Relaxed point defects in Lu2Ge2O7 (Fd-3m)

Each is one defect in a periodic cell, named by the atoms that it adds and removes. Nearby atoms may have rearranged, and its site needn't be the most stable one. Unless it was free, the lattice is the bulk crystal's, which may come from another functional.

One O vacancy (Ge24Lu24O83), relaxed in r2SCAN:
131
Lattice="9.8146 4.9073 -4.9073 -14.7219 -19.6292 4.9073 -19.6292 0 0" pbc="T T T"
O -11.07 3.681 -4.144
O -1.222 3.684 -4.142
O -11.491 1.22 -3.698
O -8.588 1.226 -3.69
O -1.681 1.221 -3.679
O 1.239 1.234 -3.668
O 4.135 1.213 -3.652
O -5.689 1.261 -3.694
O -3.658 3.216 -3.69
O 6.119 3.213 -3.668
O -11.034 -1.242 -3.23
O -1.238 -1.221 -3.218
Ge -7.333 -4.883 -2.453
Lu -14.749 -2.503 -2.478
Ge -9.807 -2.462 -2.452
Ge -0.01 -2.454 -2.467
Lu -4.908 -2.438 -2.462
Ge -12.24 -0.001 -2.478
Lu -7.367 0.002 -2.46
Ge -2.472 0.007 -2.448
Lu 2.456 0.002 -2.432
O -8.578 -3.678 -1.681
O 1.212 -3.687 -1.7
O -13.468 1.218 -1.697
O -3.7 1.243 -1.693
O -11.012 -8.96 -1.319
O -1.235 -9.071 -1.205
O -15.977 -8.125 -1.228
O -6.13 -8.126 -1.231
O -17.959 -6.139 -1.232
O -13.973 -6.12 -1.214
O -11.028 -6.112 -1.202
O -8.099 -6.123 -1.22
O -4.133 -6.134 -1.229
O -1.232 -6.137 -1.235
O -15.96 -4.143 -1.233
O -6.126 -4.131 -1.212
O -11.029 -3.223 -1.221
O -1.241 -3.223 -1.244
O -15.935 -1.251 -1.249
O -13.007 -1.234 -1.238
O -9.041 -1.224 -1.227
O -6.139 -1.219 -1.224
O -3.237 -1.222 -1.222
O 0.749 -1.24 -1.241
O -11.034 0.763 -1.232
O -1.257 0.769 -1.221
O -18.417 -8.601 -0.759
O -8.565 -8.579 -0.762
O -13.495 -3.674 -0.768
O -3.686 -3.679 -0.762
Lu -14.574 -0.093 -0.097
Lu -9.828 -14.715 0.006
Lu -17.169 -12.272 0.003
Lu -7.372 -12.265 -0.003
Ge -12.273 -12.239 -0.029
Lu -4.862 -9.852 -0.015
Ge -19.637 -9.84 0.018
Lu -14.686 -9.818 -0.028
Ge -9.828 -9.796 -0.029
Lu -22.081 -7.363 0.001
Ge -17.189 -7.363 0
Lu -12.276 -7.359 -0.02
Ge -7.338 -7.362 0.015
Lu -19.63 -4.899 -0.016
Ge -14.732 -4.894 0
Lu -9.841 -4.883 0.049
Ge -4.899 -4.909 0.009
Ge -12.245 -2.469 0.001
Lu -7.359 -2.455 0.002
Ge -2.467 -2.454 0.002
Lu -17.183 -2.433 -0.002
Ge -9.812 0 -0.002
Ge -0.034 -0.014 -0.015
Ge -22.077 -12.434 0.166
O -11.052 -11.018 0.742
O -15.963 -6.117 0.769
O -6.122 -6.14 0.769
O -20.823 -11.131 0.854
O -23.348 -15.516 1.196
O -13.496 -15.491 1.236
O -25.314 -13.497 1.229
O -18.458 -13.493 1.225
O -15.497 -13.491 1.223
O -11.501 -13.494 1.226
O -8.591 -13.495 1.227
O -13.497 -11.495 1.215
O -18.375 -10.571 1.236
O -8.607 -10.575 1.211
O -23.298 -8.6 1.22
O -20.401 -8.616 1.241
O -16.398 -8.571 1.233
O -13.495 -8.578 1.228
O -10.596 -8.574 1.193
O -6.589 -8.59 1.232
O -18.408 -6.599 1.226
O -8.587 -6.593 1.22
O -23.299 -5.68 1.224
O -13.51 -5.661 1.234
O -23.347 -11.476 1.257
O -20.826 -15.856 1.599
O -11.049 -15.971 1.71
O -25.793 -11.047 1.684
O -15.942 -11.036 1.69
Ge -22.083 -14.568 2.3
Ge -19.642 -17.146 2.435
Lu -17.171 -14.715 2.447
Lu -9.828 -12.274 2.446
Ge -7.379 -9.82 2.447
Ge -29.451 -17.194 2.479
Lu -14.676 -17.16 2.492
Lu -24.501 -17.148 2.457
Lu -26.999 -14.724 2.456
Ge -12.27 -14.749 2.481
Ge -24.571 -12.253 2.468
Ge -14.719 -12.266 2.453
Lu -19.481 -12.171 2.546
Lu -22.08 -9.836 2.451
Lu -12.275 -9.809 2.452
O -23.348 -13.464 3.248
O -13.496 -13.504 3.223
O -22.829 -15.906 3.638
O -20.867 -17.917 3.657
O -28.687 -15.973 3.705
O -25.767 -15.95 3.682
O -13.015 -15.989 3.721
O -18.876 -15.923 3.655
O -15.958 -15.945 3.677
O -30.637 -18.029 3.77
O -23.312 -18.39 4.134
O -13.532 -18.432 4.115
